Relaxed structures from a DFT study of a vacancy of Si in free-standing monolayer WSi2N4

They can include metastable forms and reference structures, such as a clean host or a free molecule. Learned potentials proposed many of the starting structures, and made any amorphous part.

A slab (N144Si71W36, charge -2), relaxed in rev-vdW-DF2:
251
Lattice="17.4433 0 0 -8.7216 15.1063 0 0 0 23" pbc="T T F"
N 1.457 0.838 7.928
N 4.357 0.84 7.936
N 7.266 0.839 7.923
N 10.178 0.839 7.923
N 13.086 0.84 7.936
N 15.987 0.838 7.928
N 0 3.36 7.928
N 2.902 3.354 7.939
N 5.81 3.356 7.925
N 8.722 3.356 7.916
N 11.633 3.356 7.925
N 14.541 3.354 7.939
N -1.452 5.871 7.936
N 1.452 5.871 7.936
N 4.358 5.871 7.925
N 7.267 5.874 7.912
N 10.176 5.874 7.911
N 13.086 5.871 7.925
N -2.906 8.391 7.923
N 0 8.39 7.927
N 2.906 8.39 7.923
N 5.814 8.393 7.915
N 8.722 8.394 7.911
N 11.63 8.393 7.915
N -4.362 10.912 7.923
N -1.454 10.91 7.924
N 1.454 10.91 7.924
N 4.362 10.912 7.923
N 7.269 10.915 7.925
N 10.174 10.915 7.925
N -5.816 13.431 7.936
N -2.91 13.429 7.927
N 0 13.428 7.924
N 2.909 13.429 7.927
N 5.817 13.431 7.936
N 8.722 13.434 7.94
Si 0 1.679 8.434
Si 5.811 1.678 8.441
Si 8.722 1.678 8.431
Si 11.632 1.678 8.441
Si 4.356 4.193 8.445
Si 7.266 4.195 8.427
Si 10.177 4.195 8.427
Si 13.088 4.193 8.445
Si -2.905 6.712 8.441
Si 0 6.712 8.449
Si 2.905 6.712 8.441
Si 5.813 6.713 8.427
Si 8.722 6.714 8.422
Si 11.63 6.713 8.427
Si -4.36 9.232 8.431
Si -1.453 9.231 8.437
Si 1.453 9.231 8.437
Si 4.36 9.232 8.431
Si 7.268 9.234 8.427
Si 10.175 9.234 8.427
Si 0 11.749 8.436
Si -5.815 11.752 8.441
Si -2.908 11.75 8.437
Si 2.908 11.75 8.437
Si 5.815 11.752 8.441
Si 8.722 11.755 8.445
Si -4.363 14.268 8.449
Si -1.455 14.267 8.437
Si 1.455 14.267 8.437
Si 4.363 14.268 8.449
Si 2.903 1.677 8.458
Si 14.54 1.677 8.458
Si -1.45 4.194 8.458
Si 1.45 4.194 8.458
Si -7.269 14.272 8.458
Si 7.269 14.272 8.458
N 0 1.679 10.159
N 2.907 1.674 10.195
N 5.814 1.675 10.177
N 8.722 1.675 10.166
N 11.63 1.675 10.177
N 14.536 1.673 10.195
N -1.449 4.199 10.195
N 1.449 4.199 10.195
N 4.353 4.192 10.181
N 7.266 4.196 10.163
N 10.177 4.196 10.163
N 13.091 4.191 10.181
N -2.903 6.715 10.177
N 0 6.717 10.184
N 2.903 6.715 10.177
N 5.813 6.713 10.163
N 8.722 6.714 10.158
N 11.63 6.713 10.163
N -4.358 9.233 10.166
N -1.452 9.234 10.173
N 1.452 9.234 10.173
N 4.358 9.233 10.166
N 7.268 9.233 10.163
N 10.175 9.233 10.162
N -2.905 11.75 10.173
N 0 11.749 10.173
N 2.905 11.75 10.173
N -5.812 11.752 10.177
N 5.812 11.752 10.177
N 8.722 11.759 10.181
N -7.264 14.27 10.196
N -4.358 14.266 10.184
N -1.453 14.265 10.173
N 1.453 14.265 10.173
N 4.358 14.266 10.184
N 7.264 14.27 10.195
W 4.36 2.509 11.438
W 7.27 2.518 11.417
W 10.173 2.518 11.417
W 13.084 2.509 11.438
W -2.899 5.039 11.438
W 0 5.041 11.449
W 2.9 5.038 11.438
W 5.811 5.033 11.418
W 8.722 5.036 11.412
W 11.633 5.033 11.418
W -4.362 7.555 11.417
W -1.453 7.557 11.431
W 1.453 7.557 11.431
W 4.362 7.555 11.417
W 7.268 7.553 11.412
W 10.175 7.553 11.412
W -5.814 10.069 11.417
W -2.906 10.072 11.424
W 0 10.072 11.428
W 2.906 10.072 11.424
W 5.814 10.069 11.417
W 8.722 10.075 11.418
W -7.262 12.594 11.438
W -4.357 12.588 11.431
W -1.452 12.588 11.428
W 1.452 12.588 11.428
W 4.357 12.587 11.431
W 7.262 12.594 11.438
W -5.81 15.104 11.449
W -2.905 15.104 11.432
W 0 15.105 11.425
W 2.905 15.104 11.432
W 5.81 15.103 11.449
W 0 0.015 11.458
W -1.44 2.51 11.458
W 1.44 2.51 11.458
N 0 1.679 12.578
N 2.915 1.673 12.693
N 5.829 1.682 12.671
N 8.722 1.682 12.668
N 11.614 1.682 12.67
N 14.529 1.673 12.693
N -1.452 4.205 12.693
N 1.452 4.205 12.693
N 4.364 4.198 12.674
N 7.271 4.199 12.665
N 10.173 4.199 12.665
N 13.079 4.198 12.674
N -2.917 6.725 12.67
N 0 6.723 12.687
N 2.917 6.725 12.67
N 5.818 6.715 12.665
N 8.722 6.714 12.663
N 11.625 6.715 12.665
N -4.364 9.23 12.668
N -1.455 9.236 12.679
N 1.455 9.236 12.679
N 4.364 9.23 12.668
N 7.269 9.228 12.665
N 10.174 9.228 12.665
N -5.81 11.735 12.67
N -2.904 11.746 12.679
N 0 11.749 12.68
N 2.904 11.746 12.68
N 5.81 11.735 12.67
N 8.722 11.746 12.674
N -7.26 14.263 12.693
N -4.353 14.263 12.687
N -1.45 14.266 12.68
N 1.449 14.266 12.68
N 4.353 14.263 12.687
N 7.259 14.264 12.693
Si 5.815 1.679 14.423
Si 8.722 1.679 14.414
Si 11.629 1.679 14.423
Si 4.338 4.183 14.428
Si 7.264 4.196 14.41
Si 10.179 4.196 14.41
Si 13.105 4.183 14.428
Si -2.908 6.714 14.422
Si 2.908 6.714 14.422
Si 5.813 6.71 14.41
Si 8.722 6.714 14.406
Si 11.63 6.711 14.41
Si -4.362 9.231 14.413
Si -1.452 9.226 14.427
Si 1.452 9.226 14.427
Si 4.362 9.231 14.414
Si 7.27 9.234 14.41
Si 10.173 9.235 14.41
Si -5.815 11.749 14.422
Si 0 11.75 14.426
Si 5.815 11.749 14.422
Si -2.911 11.753 14.427
Si 2.911 11.753 14.427
Si 8.722 11.776 14.428
Si -1.459 14.269 14.427
Si 1.459 14.269 14.427
Si 2.837 1.645 14.505
Si 14.606 1.645 14.506
Si -1.389 4.152 14.505
Si 1.389 4.152 14.505
Si 0 6.683 14.45
Si -7.274 14.345 14.506
Si -4.388 14.283 14.45
Si 4.387 14.282 14.45
Si 7.274 14.345 14.505
N 4.406 0.849 14.92
N 7.28 0.843 14.916
N 10.164 0.843 14.917
N 13.037 0.849 14.92
N 2.917 3.363 14.926
N 5.822 3.364 14.91
N 8.722 3.362 14.909
N 11.621 3.364 14.911
N 14.525 3.362 14.926
N -1.485 5.908 14.92
N 1.485 5.909 14.92
N 4.371 5.878 14.91
N 7.272 5.877 14.909
N 10.172 5.877 14.909
N 13.072 5.878 14.91
N -2.916 8.401 14.916
N 0 8.393 14.923
N 2.916 8.401 14.916
N 5.818 8.39 14.909
N 8.722 8.388 14.909
N 11.625 8.39 14.909
N -4.358 10.898 14.916
N -1.454 10.91 14.924
N 1.454 10.91 14.924
N 4.358 10.898 14.916
N 7.27 10.9 14.91
N 10.173 10.9 14.91
N -5.801 13.384 14.92
N -2.906 13.427 14.924
N 0 13.428 14.924
N 2.906 13.427 14.924
N 5.8 13.384 14.92
N 8.722 13.416 14.927
N 1.602 0.754 15.089
N 15.843 0.755 15.088
N 0 3.528 15.088
